Relaxed point defects in ScB3C3 (P-62m)

Each is one defect in a periodic cell, named by the atoms that it adds and removes. Nearby atoms may have rearranged, and its site needn't be the most stable one. Unless it was free, the lattice is the bulk crystal's, which may come from another functional.

Sc in place of one C atom (B36C35Sc13, charge +1), loosely relaxed in r2SCAN:
84
Lattice="4.6985 -8.138 3.7619 -9.397 0 3.7619 -4.6985 -8.138 -3.7619" pbc="T T T"
B -3.206 -8.075 -1.983
B -3.163 -10.859 -1.906
B -5.5 -9.517 -1.872
C -3.89 -9.462 -1.922
B -7.761 -8.127 -1.949
C -6.227 -8.122 -1.821
C -3.925 -6.762 -1.83
B -5.511 -6.711 -1.796
B -3.181 -5.422 -1.838
Sc -0.196 -16.106 -0.014
Sc -7.033 -12.209 0.015
Sc -2.359 -12.17 0.017
Sc -11.74 -9.488 0.036
Sc -0.096 -8.203 -0.012
Sc -4.654 -8.148 0.02
Sc -9.156 -8.042 0.006
Sc -2.37 -4.038 0.038
B -10.027 -9.698 1.593
C -3.913 -14.926 1.813
C -10.98 -10.878 1.799
C 0.765 -9.465 1.846
B 1.599 -8.133 1.823
B -7.859 -5.455 1.826
C -6.279 -5.412 1.831
C -3.894 -1.323 1.833
B -5.495 -14.87 1.898
B -7.852 -13.59 1.895
B -3.151 -13.587 1.882
C -6.271 -13.537 1.915
C -1.575 -13.522 1.892
B -10.121 -12.221 1.89
C -8.585 -12.195 1.893
B -5.43 -12.204 1.907
C -3.889 -12.197 1.915
B -0.74 -12.189 1.884
C 0.801 -12.184 1.912
C -6.27 -10.864 1.903
C -1.579 -10.86 1.884
B -7.835 -10.814 1.905
B -3.16 -10.802 1.901
B 1.535 -10.795 1.891
B -5.499 -9.528 1.906
C -3.921 -9.467 1.891
B -0.812 -9.528 1.882
C -8.583 -9.447 1.916
C -6.223 -8.133 1.925
B -3.087 -8.132 1.887
C -1.545 -8.136 1.875
C -3.921 -6.799 1.896
C 0.762 -6.805 1.85
B -5.493 -6.743 1.888
B -0.809 -6.74 1.867
B -10.076 -6.516 1.89
B -3.157 -5.461 1.9
C -11.002 -5.383 1.914
C -1.579 -5.402 1.887
C -8.602 -4.082 1.851
B -5.431 -4.067 1.931
C -3.889 -4.061 1.93
B -0.738 -4.072 1.895
C 0.799 -4.088 1.924
B -10.137 -4.036 1.906
B -7.866 -2.707 1.927
B -3.139 -2.658 1.902
C -1.559 -2.723 1.887
B -5.455 -1.374 1.95
B -7.751 -8.144 1.966
C -8.617 -6.823 1.956
B 1.524 -5.477 1.959
C -6.283 -2.739 1.999
Sc -7.055 -12.201 3.77
Sc -2.313 -12.162 3.764
Sc -4.638 -8.159 3.777
Sc -0.024 -8.152 3.764
Sc -7.081 -4.339 3.788
C -6.251 -8.128 5.58
C -3.938 -6.772 5.62
B -5.51 -6.723 5.586
C -6.283 -10.857 5.67
B -5.515 -9.523 5.669
B -3.111 -8.093 5.716
C -1.529 -8.13 5.717
C -6.281 -5.402 5.711
C -3.933 -9.464 5.753

Sc in place of one C atom (B36C35Sc13, charge +3, atomic moments summing to 1.3 μB), relaxed in r2SCAN:
84
Lattice="4.6985 -8.138 3.7619 -9.397 0 3.7619 -4.6985 -8.138 -3.7619" pbc="T T T"
C -6.235 -8.12 -1.962
C -3.912 -6.767 -1.952
B -5.51 -6.721 -1.974
B -3.165 -10.858 -1.861
B -5.512 -9.511 -1.892
B -7.782 -8.123 -1.903
B -3.166 -5.421 -1.923
C -3.899 -9.46 -1.823
B -3.222 -8.091 -1.829
Sc -2.401 -12.518 -0.015
Sc -2.338 -9.485 -0.028
Sc -9.456 -8.16 -0.047
Sc -4.943 -7.941 0.005
Sc -2.366 -4.036 -0.004
C -1.578 -10.871 1.714
C -3.934 -9.454 1.731
C -1.527 -8.119 1.745
B -0.728 -12.196 1.816
C 0.81 -12.184 1.839
C -6.272 -10.854 1.834
B -7.839 -10.808 1.825
B -3.173 -10.841 1.806
B -5.506 -9.52 1.836
B -0.753 -9.51 1.802
C -8.591 -9.435 1.802
B -7.747 -8.124 1.787
B -3.112 -8.081 1.794
C -8.592 -6.802 1.777
B -0.795 -6.721 1.828
B -10.011 -6.433 1.842
B 1.547 -5.468 1.778
C -10.991 -5.362 1.849
B -7.834 -5.41 1.828
C -1.571 -5.392 1.822
B -0.733 -4.06 1.831
C 0.809 -4.079 1.807
B -5.5 -14.86 1.878
C -3.924 -14.933 1.896
B -7.846 -13.594 1.85
C -6.27 -13.529 1.859
C -1.57 -13.533 1.923
B -10.113 -12.226 1.881
C -8.58 -12.193 1.854
B -5.433 -12.198 1.872
C -3.895 -12.212 1.939
B 1.554 -10.791 1.866
C 0.799 -9.457 1.925
C -6.233 -8.113 1.934
C -3.935 -6.766 1.907
C 0.787 -6.79 1.92
C -6.273 -5.376 1.857
B -3.151 -5.442 1.86
B -10.114 -4.013 1.852
C -8.576 -4.042 1.858
B -5.417 -4.042 1.856
C -3.878 -4.047 1.867
C -6.261 -2.712 1.853
C -1.559 -2.716 1.86
B -7.842 -2.649 1.861
B -3.143 -2.648 1.874
B -5.495 -1.383 1.859
C -3.918 -1.317 1.874
B -3.161 -13.606 1.979
C -10.977 -10.883 1.984
B -10.045 -9.678 2.044
B 1.642 -8.127 1.954
B -5.504 -6.697 1.958
Sc -7.05 -12.164 3.718
Sc -2.303 -12.117 3.734
Sc -4.654 -8.16 3.748
Sc -0.043 -8.122 3.748
Sc -9.121 -8.028 3.749
Sc -2.321 -4.079 3.73
Sc -7.008 -4.023 3.726
C -6.266 -5.405 5.549
C -6.272 -10.85 5.614
B -5.495 -9.523 5.612
C -3.913 -9.461 5.611
C -6.223 -8.127 5.622
B -3.073 -8.122 5.623
C -1.534 -8.124 5.639
C -3.914 -6.792 5.614
B -5.486 -6.735 5.591
Sc -4.673 -8.155 7.464

Sc in place of one C atom (B36C35Sc13, charge +5), relaxed in r2SCAN:
84
Lattice="4.6985 -8.138 3.7619 -9.397 0 3.7619 -4.6985 -8.138 -3.7619" pbc="T T T"
C -3.91 -9.465 -1.982
B -7.766 -8.123 -1.96
B -3.167 -10.865 -1.907
B -5.528 -9.517 -1.897
B -3.276 -8.102 -1.94
C -6.235 -8.117 -1.821
C -3.913 -6.77 -1.834
B -5.518 -6.717 -1.786
B -3.163 -5.423 -1.85
Sc -9.084 -8.012 0.001
Sc -2.356 -4.009 0.026
Sc -2.335 -12.179 0.055
Sc -4.707 -8.177 0.053
Sc -0.083 -8.167 0.053
B -10.037 -9.718 1.737
C -3.908 -14.922 1.84
C -10.979 -10.897 1.768
B 1.604 -8.131 1.84
B -7.844 -5.448 1.808
C -6.276 -5.413 1.826
C -8.586 -4.072 1.839
C -3.906 -1.317 1.818
B -5.487 -14.866 1.946
B -7.844 -13.603 1.863
B -3.145 -13.589 1.9
C -6.27 -13.543 1.881
C -1.563 -13.523 1.903
B -10.116 -12.242 1.894
C -8.585 -12.21 1.902
B -5.422 -12.214 1.877
C -3.882 -12.198 1.923
B -0.718 -12.191 1.889
C 0.818 -12.189 1.884
C -6.278 -10.878 1.863
C -1.572 -10.86 1.899
B -7.841 -10.832 1.896
B -3.158 -10.803 1.903
B 1.544 -10.789 1.861
B -5.507 -9.555 1.874
C -3.926 -9.476 1.863
B -0.807 -9.533 1.908
C 0.766 -9.46 1.874
C -6.232 -8.142 1.886
B -3.081 -8.129 1.867
C -1.548 -8.127 1.887
C -3.929 -6.797 1.866
C 0.761 -6.799 1.866
B -5.498 -6.742 1.867
B -0.817 -6.717 1.869
B -9.996 -6.42 1.915
B -3.164 -5.459 1.861
C -10.992 -5.371 1.917
C -1.584 -5.388 1.85
B -5.431 -4.073 1.935
C -3.893 -4.056 1.888
B -0.738 -4.063 1.899
B -10.125 -4.019 1.875
B -3.153 -2.661 1.883
C -1.567 -2.718 1.896
C -8.598 -9.458 1.973
B -7.74 -8.149 2.011
C -8.59 -6.828 2
B 1.529 -5.482 2.005
C 0.803 -4.082 1.968
B -7.871 -2.714 1.961
B -5.445 -1.387 1.963
C -6.27 -2.741 2.072
Sc -7.04 -12.208 3.744
Sc -2.293 -12.151 3.746
Sc -4.66 -8.189 3.733
Sc -0.056 -8.093 3.748
Sc 4.364 -7.927 3.717
Sc -7.061 -4.413 3.795
Sc -2.347 -4.08 3.755
Sc -7.059 -1.344 3.752
C -6.251 -8.127 5.534
B -5.509 -6.728 5.519
C -6.278 -10.852 5.617
B -5.514 -9.522 5.648
C -3.932 -6.787 5.55
B -3.115 -8.089 5.71
C -6.28 -5.418 5.735
C -3.941 -9.456 5.809
C -1.52 -8.117 5.861

Sc in place of one C atom (B36C35Sc13, charge +7), loosely relaxed in r2SCAN:
84
Lattice="4.6985 -8.138 3.7619 -9.397 0 3.7619 -4.6985 -8.138 -3.7619" pbc="T T T"
C -6.277 -8.114 -1.961
B -5.578 -6.722 -1.985
B -3.18 -10.865 -1.88
B -5.569 -9.491 -1.874
B -7.821 -8.116 -1.855
B -3.492 -8.107 -1.889
C -3.96 -6.756 -1.948
B -3.179 -5.428 -1.887
C -3.909 -9.488 -1.812
Sc -9.476 -8.101 -0.056
Sc -2.419 -12.551 -0.033
Sc -2.219 -9.4 -0.017
Sc -2.359 -4.008 0.017
Sc -5.056 -7.89 0.052
C -1.556 -10.859 1.594
C -3.933 -9.432 1.605
B -3.174 -10.824 1.704
B -7.738 -8.117 1.701
B -3.099 -8.053 1.746
C -1.497 -8.107 1.688
B -7.861 -13.605 1.841
B -10.116 -12.264 1.836
C -8.588 -12.21 1.847
B -0.732 -12.194 1.757
C 0.803 -12.193 1.849
B -7.834 -10.839 1.846
B -5.506 -9.525 1.84
B -0.717 -9.491 1.816
C -8.571 -9.418 1.772
C -8.573 -6.816 1.794
B -0.767 -6.719 1.825
B 1.539 -5.47 1.758
B -7.827 -5.403 1.789
C -6.268 -5.377 1.828
B -3.137 -5.439 1.849
C -1.56 -5.392 1.806
B -0.734 -4.054 1.827
C 0.807 -4.076 1.772
B -10.118 -4.024 1.84
C -8.582 -4.045 1.796
B -5.411 -4.034 1.822
C -6.276 -2.71 1.824
B -7.861 -2.648 1.811
B -5.531 -14.839 1.947
C -6.286 -13.521 1.856
C -1.593 -13.521 1.882
B -5.44 -12.192 1.872
C -3.896 -12.188 1.894
C -6.274 -10.85 1.869
B 1.54 -10.802 1.905
B -9.859 -10.008 1.872
C -3.928 -6.766 1.929
B -9.914 -6.31 1.921
C -11.01 -5.386 1.905
C -3.876 -4.047 1.852
C -1.564 -2.716 1.882
B -3.162 -2.633 1.899
B -5.519 -1.389 1.942
C -3.952 -14.92 1.966
B -3.189 -13.593 1.97
C -11 -10.906 1.97
C -6.248 -8.11 2.025
B -5.5 -6.678 2.029
C -3.945 -1.312 1.963
C 0.806 -9.462 2.124
C 0.801 -6.792 2.091
B 1.651 -8.134 2.263
Sc -7.059 -12.221 3.732
Sc -2.289 -12.094 3.696
Sc -4.575 -8.2 3.736
Sc -2.316 -4.092 3.722
Sc -7.028 -3.996 3.666
Sc -0.163 -8.1 3.836
Sc -8.242 -7.978 3.914
B -5.523 -9.556 5.529
C -6.272 -8.138 5.515
B -5.51 -6.732 5.492
C -6.292 -5.414 5.465
C -6.293 -10.87 5.581
C -3.942 -9.467 5.595
C -3.944 -6.797 5.596
B -3.095 -8.123 5.661
C -1.569 -8.119 5.747
Sc -4.832 -8.153 7.366

Sc in place of one C atom (B36C35Sc13, charge -1), relaxed in r2SCAN:
84
Lattice="4.6985 -8.138 3.7619 -9.397 0 3.7619 -4.6985 -8.138 -3.7619" pbc="T T T"
B -7.754 -8.126 -1.964
B -3.161 -10.857 -1.924
B -5.483 -9.513 -1.886
C -3.879 -9.447 -1.924
B -3.146 -8.063 -1.922
B -3.179 -5.412 -1.856
C -6.218 -8.12 -1.818
C -3.916 -6.757 -1.814
B -5.501 -6.707 -1.789
Sc -0.152 -16.099 0.014
Sc -7.021 -12.202 0.002
Sc -2.372 -12.172 0.009
Sc -11.724 -9.512 0.012
Sc -4.642 -8.155 0.015
Sc -0.121 -8.215 -0.013
Sc -9.094 -8.089 -0.007
Sc -2.353 -4.046 0.015
B -10.035 -9.673 1.588
C -3.906 -14.923 1.817
C -10.978 -10.875 1.808
B 1.598 -8.132 1.841
B -7.885 -5.472 1.821
C -6.285 -5.416 1.83
C -3.89 -1.325 1.813
B -5.489 -14.868 1.908
B -7.848 -13.586 1.878
B -3.147 -13.58 1.893
C -6.265 -13.532 1.897
C -1.572 -13.517 1.89
B -10.127 -12.212 1.886
C -8.587 -12.194 1.862
B -5.428 -12.197 1.895
C -3.888 -12.19 1.914
B -0.748 -12.184 1.875
C 0.797 -12.176 1.893
C -6.269 -10.86 1.88
C -1.584 -10.856 1.875
B -7.841 -10.815 1.886
B -3.163 -10.799 1.898
B 1.536 -10.791 1.883
B -5.503 -9.519 1.916
C -3.926 -9.459 1.911
B -0.813 -9.524 1.908
C 0.763 -9.461 1.866
C -8.586 -9.449 1.931
C -6.231 -8.13 1.948
B -3.091 -8.127 1.91
C -1.549 -8.132 1.905
C -3.924 -6.796 1.899
C 0.761 -6.805 1.856
B -5.497 -6.746 1.896
B -0.81 -6.74 1.869
B -10.169 -6.634 1.939
B -3.154 -5.458 1.895
C -11.01 -5.394 1.869
C -1.577 -5.399 1.882
B -10.148 -4.061 1.876
C -8.612 -4.093 1.859
B -5.431 -4.075 1.92
C -3.885 -4.059 1.923
B -0.736 -4.07 1.881
C 0.799 -4.087 1.921
B -3.135 -2.661 1.884
C -1.554 -2.719 1.856
B -5.451 -1.377 1.914
B -7.771 -8.14 2.001
C -8.661 -6.836 1.952
B 1.523 -5.475 1.956
B -7.871 -2.721 1.963
C -6.276 -2.74 1.964
Sc -7.066 -12.19 3.764
Sc -2.312 -12.124 3.793
Sc -4.656 -8.144 3.799
Sc -0.026 -8.13 3.77
Sc -7.083 -4.335 3.767
C -6.248 -8.127 5.62
C -3.933 -6.769 5.632
B -5.51 -6.722 5.615
C -6.284 -10.861 5.652
B -5.51 -9.521 5.694
B -3.106 -8.094 5.715
C -1.525 -8.127 5.717
C -6.283 -5.398 5.714
C -3.936 -9.457 5.758

Sc in place of one C atom (B36C35Sc13, charge +2, atomic moments summing to 0.7 μB), loosely relaxed in r2SCAN:
84
Lattice="4.6985 -8.138 3.7619 -9.397 0 3.7619 -4.6985 -8.138 -3.7619" pbc="T T T"
C -6.233 -8.119 -1.967
B -5.508 -6.718 -1.967
B -3.165 -10.857 -1.857
B -5.507 -9.513 -1.899
B -7.78 -8.124 -1.915
C -3.914 -6.761 -1.935
B -3.167 -5.418 -1.919
C -3.894 -9.461 -1.848
B -3.22 -8.089 -1.822
Sc -2.406 -12.49 -0.02
Sc -2.335 -9.48 -0.032
Sc -9.45 -8.17 -0.047
Sc -4.934 -7.953 0.002
Sc -2.367 -4.041 -0.005
C -1.577 -10.868 1.73
C -1.527 -8.121 1.747
B -0.729 -12.192 1.816
C 0.81 -12.18 1.834
C -6.271 -10.855 1.826
B -7.838 -10.809 1.826
B -3.173 -10.84 1.812
B -5.504 -9.521 1.846
C -3.931 -9.454 1.763
B -0.755 -9.509 1.808
C -8.589 -9.435 1.807
B -7.748 -8.124 1.786
B -3.117 -8.085 1.787
C -8.596 -6.802 1.77
B -0.797 -6.724 1.82
B -10.027 -6.457 1.831
B 1.544 -5.468 1.789
B -7.837 -5.412 1.829
C -1.574 -5.395 1.823
B -0.733 -4.064 1.839
C 0.807 -4.083 1.823
B -5.495 -1.382 1.845
B -5.499 -14.865 1.869
C -3.923 -14.934 1.887
B -7.845 -13.594 1.86
C -6.27 -13.532 1.865
C -1.571 -13.53 1.919
B -10.113 -12.221 1.877
C -8.579 -12.193 1.86
B -5.433 -12.202 1.869
C -3.896 -12.214 1.932
B 1.553 -10.789 1.867
C 0.8 -9.456 1.923
C -6.231 -8.114 1.938
B 1.642 -8.127 1.943
C -3.935 -6.766 1.891
C 0.786 -6.792 1.907
C -10.99 -5.364 1.855
C -6.274 -5.377 1.865
B -3.153 -5.443 1.859
B -10.116 -4.016 1.855
C -8.578 -4.043 1.857
B -5.422 -4.043 1.864
C -3.881 -4.046 1.877
C -6.263 -2.711 1.852
B -3.142 -2.65 1.878
C -1.559 -2.718 1.867
B -7.842 -2.649 1.865
C -3.917 -1.318 1.86
B -3.161 -13.606 1.969
C -10.978 -10.876 1.957
B -10.049 -9.669 2.047
B -5.503 -6.701 1.956
Sc -7.044 -12.162 3.724
Sc -2.31 -12.119 3.733
Sc -4.638 -8.159 3.741
Sc -0.043 -8.117 3.741
Sc -9.129 -8.035 3.735
Sc -2.323 -4.083 3.732
Sc -7.026 -4.025 3.738
C -6.27 -10.849 5.618
B -5.492 -9.519 5.62
C -3.911 -9.457 5.622
C -6.222 -8.125 5.623
B -3.074 -8.123 5.628
C -1.532 -8.125 5.619
C -3.912 -6.792 5.617
B -5.485 -6.734 5.593
C -6.266 -5.403 5.556
Sc -4.66 -8.14 7.475

Sc in place of one C atom (B36C35Sc13, charge +4, atomic moments summing to 0.7 μB), loosely relaxed in r2SCAN:
84
Lattice="4.6985 -8.138 3.7619 -9.397 0 3.7619 -4.6985 -8.138 -3.7619" pbc="T T T"
C -6.237 -8.12 -1.967
C -3.907 -6.776 -1.964
B -5.512 -6.726 -1.981
B -3.163 -10.861 -1.861
B -5.515 -9.509 -1.889
B -7.785 -8.122 -1.897
B -3.224 -8.096 -1.858
B -3.161 -5.423 -1.923
C -3.905 -9.457 -1.801
Sc -2.403 -12.554 -0.013
Sc -2.345 -9.494 -0.021
Sc -9.465 -8.163 -0.037
Sc -4.983 -7.932 0.01
Sc -2.359 -4.031 -0.001
C -1.578 -10.876 1.703
C -3.937 -9.453 1.693
C -1.528 -8.116 1.73
B -7.847 -13.591 1.845
B -0.726 -12.2 1.817
C -6.271 -10.851 1.845
B -7.841 -10.807 1.831
B -3.173 -10.845 1.801
B -5.507 -9.519 1.83
B -0.747 -9.513 1.789
C -8.593 -9.435 1.805
B -7.747 -8.124 1.791
B -3.108 -8.076 1.8
C -8.585 -6.8 1.778
B -0.792 -6.717 1.835
B -9.995 -6.413 1.838
B 1.549 -5.469 1.765
C -10.989 -5.36 1.843
B -7.83 -5.408 1.827
C -1.57 -5.391 1.83
B -0.731 -4.056 1.827
C 0.81 -4.075 1.789
B -10.112 -4.01 1.85
B -5.5 -14.857 1.888
C -3.924 -14.932 1.905
C -6.27 -13.527 1.854
C -1.568 -13.538 1.931
B -10.115 -12.227 1.882
C -8.582 -12.192 1.853
B -5.434 -12.196 1.874
C 0.812 -12.189 1.852
B 1.555 -10.793 1.872
C 0.799 -9.458 1.924
C -6.235 -8.112 1.939
C -3.931 -6.769 1.917
C 0.789 -6.788 1.933
C -6.269 -5.377 1.852
B -3.145 -5.44 1.867
C -8.574 -4.042 1.858
B -5.411 -4.042 1.852
C -3.876 -4.047 1.861
C -6.259 -2.711 1.855
C -1.559 -2.714 1.852
B -7.842 -2.649 1.856
B -3.142 -2.645 1.87
B -5.494 -1.384 1.871
C -3.918 -1.317 1.884
B -3.16 -13.606 1.994
C -3.895 -12.21 1.953
C -10.979 -10.887 1.999
B 1.642 -8.126 1.958
B -5.502 -6.695 1.965
B -10.043 -9.682 2.064
Sc -7.05 -12.163 3.716
Sc -2.292 -12.115 3.738
Sc -2.319 -4.065 3.733
Sc -6.999 -4.02 3.716
Sc -4.668 -8.166 3.755
Sc -0.049 -8.129 3.752
Sc -9.115 -8.022 3.753
C -6.267 -5.406 5.54
C -6.273 -10.851 5.615
B -5.499 -9.527 5.601
C -3.914 -9.463 5.599
C -6.225 -8.127 5.616
B -3.071 -8.119 5.615
C -3.916 -6.789 5.609
B -5.488 -6.734 5.583
C -1.536 -8.123 5.655
Sc -4.692 -8.161 7.44

Sc in place of one C atom (B36C35Sc13, charge +6, atomic moments summing to 0.6 μB), loosely relaxed in r2SCAN:
84
Lattice="4.6985 -8.138 3.7619 -9.397 0 3.7619 -4.6985 -8.138 -3.7619" pbc="T T T"
B -5.575 -6.723 -1.964
B -3.174 -10.859 -1.878
B -5.567 -9.491 -1.87
B -7.823 -8.116 -1.874
C -6.276 -8.114 -1.95
B -3.495 -8.104 -1.866
C -3.959 -6.751 -1.924
B -3.174 -5.425 -1.887
C -3.912 -9.486 -1.814
Sc -9.468 -8.102 -0.056
Sc -2.426 -12.528 -0.042
Sc -2.218 -9.373 -0.012
Sc -2.366 -4.003 0.012
Sc -5.097 -7.915 0.082
C -1.561 -10.857 1.605
C -3.937 -9.434 1.64
B -3.174 -10.824 1.714
C -8.561 -9.417 1.739
B -7.732 -8.116 1.655
C -1.521 -8.111 1.736
B -7.859 -13.602 1.847
B -10.115 -12.259 1.842
C -8.587 -12.208 1.842
B -0.734 -12.194 1.754
C 0.803 -12.191 1.838
B -7.834 -10.841 1.833
B -0.728 -9.49 1.818
B -3.107 -8.06 1.782
C -8.572 -6.819 1.769
B -0.77 -6.728 1.797
B 1.532 -5.474 1.757
B -7.834 -5.405 1.788
C -6.271 -5.379 1.823
B -3.139 -5.44 1.843
C -1.562 -5.394 1.777
B -0.735 -4.055 1.817
C 0.806 -4.073 1.775
B -10.122 -4.022 1.843
C -8.585 -4.044 1.801
B -5.417 -4.037 1.824
B -7.86 -2.65 1.824
C -6.278 -2.711 1.829
C -3.951 -14.919 1.943
B -5.526 -14.844 1.932
C -6.286 -13.523 1.853
C -1.592 -13.519 1.877
B -5.441 -12.194 1.864
C -3.897 -12.189 1.89
C -6.275 -10.851 1.864
B 1.538 -10.797 1.894
B -9.866 -9.969 1.899
B -5.503 -9.529 1.872
C -3.933 -6.762 1.946
B -9.911 -6.32 1.931
C -11.005 -5.382 1.904
C -3.879 -4.047 1.855
C -1.565 -2.715 1.885
B -3.163 -2.633 1.893
B -5.516 -1.387 1.921
C -3.946 -1.311 1.928
B -3.187 -13.593 1.959
C -10.996 -10.893 1.956
B -5.5 -6.679 2.044
C 0.801 -9.46 2.099
C -6.243 -8.113 2.059
C 0.796 -6.793 2.051
B 1.632 -8.122 2.226
Sc -7.05 -12.221 3.731
Sc -2.29 -12.096 3.698
Sc -2.318 -4.1 3.714
Sc -7.032 -4.008 3.678
Sc -4.57 -8.186 3.757
Sc -8.137 -8.096 3.838
Sc -0.163 -8.093 3.812
B -5.521 -9.549 5.546
C -6.268 -8.135 5.526
B -5.51 -6.727 5.515
C -6.288 -5.407 5.486
C -6.292 -10.865 5.582
C -3.94 -9.467 5.62
C -3.942 -6.793 5.625
B -3.094 -8.123 5.681
C -1.568 -8.118 5.73
Sc -4.836 -8.147 7.381

B in place of one C atom (B37C35Sc12, charge -1), relaxed in r2SCAN:
84
Lattice="4.6985 -8.138 3.7619 -9.397 0 3.7619 -4.6985 -8.138 -3.7619" pbc="T T T"
C -3.961 -9.498 -2.056
C -3.961 -6.778 -2.052
B -5.532 -9.544 -1.974
B -3.155 -8.138 -1.982
B -5.532 -6.732 -1.974
B -3.166 -10.819 -1.942
C -6.256 -8.138 -1.914
B -3.165 -5.458 -1.942
B -7.799 -8.138 -1.758
Sc -4.603 -8.139 -0.104
Sc -2.364 -12.207 -0.021
Sc -2.363 -4.071 -0.02
Sc -9.494 -8.14 0.148
Sc 0.066 -8.137 0.062
C -1.592 -13.533 1.848
B -10.133 -12.221 1.841
C -6.263 -10.871 1.815
B -3.152 -10.808 1.845
B -5.494 -9.53 1.78
C -3.915 -9.473 1.789
C -6.228 -8.138 1.796
B -3.07 -8.138 1.839
C -3.915 -6.803 1.791
B -5.493 -6.746 1.78
B -3.152 -5.467 1.846
C -6.264 -5.405 1.81
B -10.132 -4.055 1.842
B -7.853 -13.606 1.854
B -3.167 -13.601 1.903
C -6.274 -13.545 1.883
C -8.587 -12.212 1.863
B -5.435 -12.209 1.854
C -3.894 -12.204 1.87
B -0.744 -12.2 1.85
C 0.801 -12.201 1.858
C -10.976 -10.891 1.864
C -1.575 -10.863 1.872
B -7.839 -10.818 1.859
B 1.541 -10.805 1.893
B -7.767 -8.138 1.93
B -7.839 -5.458 1.856
B 1.541 -5.47 1.891
C -10.976 -5.385 1.862
C -1.575 -5.413 1.872
C -8.587 -4.064 1.862
B -5.435 -4.067 1.852
C -3.894 -4.072 1.872
B -0.744 -4.076 1.852
C 0.801 -4.076 1.856
B -7.853 -2.669 1.853
C -6.275 -2.731 1.883
B -3.166 -2.675 1.906
C -1.591 -2.743 1.853
B -5.508 -14.883 1.981
C -3.934 -14.938 2.012
C -8.599 -9.489 1.978
B -0.804 -9.526 1.984
C 0.778 -9.476 2.014
C -1.537 -8.138 2.025
B 1.618 -8.138 1.977
C -8.599 -6.787 1.979
C 0.779 -6.8 2.016
B -0.804 -6.75 1.986
B -5.509 -1.393 1.979
C -3.934 -1.338 2.01
B -10.173 -9.597 2.09
B -10.174 -6.678 2.091
B -11.007 -8.138 2.239
Sc -7.052 -12.184 3.742
Sc -2.35 -12.189 3.741
Sc -4.695 -8.139 3.688
Sc -7.053 -4.092 3.741
Sc -2.349 -4.088 3.743
Sc 0.01 -8.139 3.855
C -3.926 -9.474 5.539
C -3.925 -6.803 5.543
C -6.275 -10.862 5.602
B -5.502 -9.53 5.562
C -6.243 -8.138 5.578
B -3.09 -8.138 5.584
B -5.502 -6.746 5.563
C -6.275 -5.415 5.596
C -1.553 -8.138 5.74
Sc -4.715 -8.14 7.47
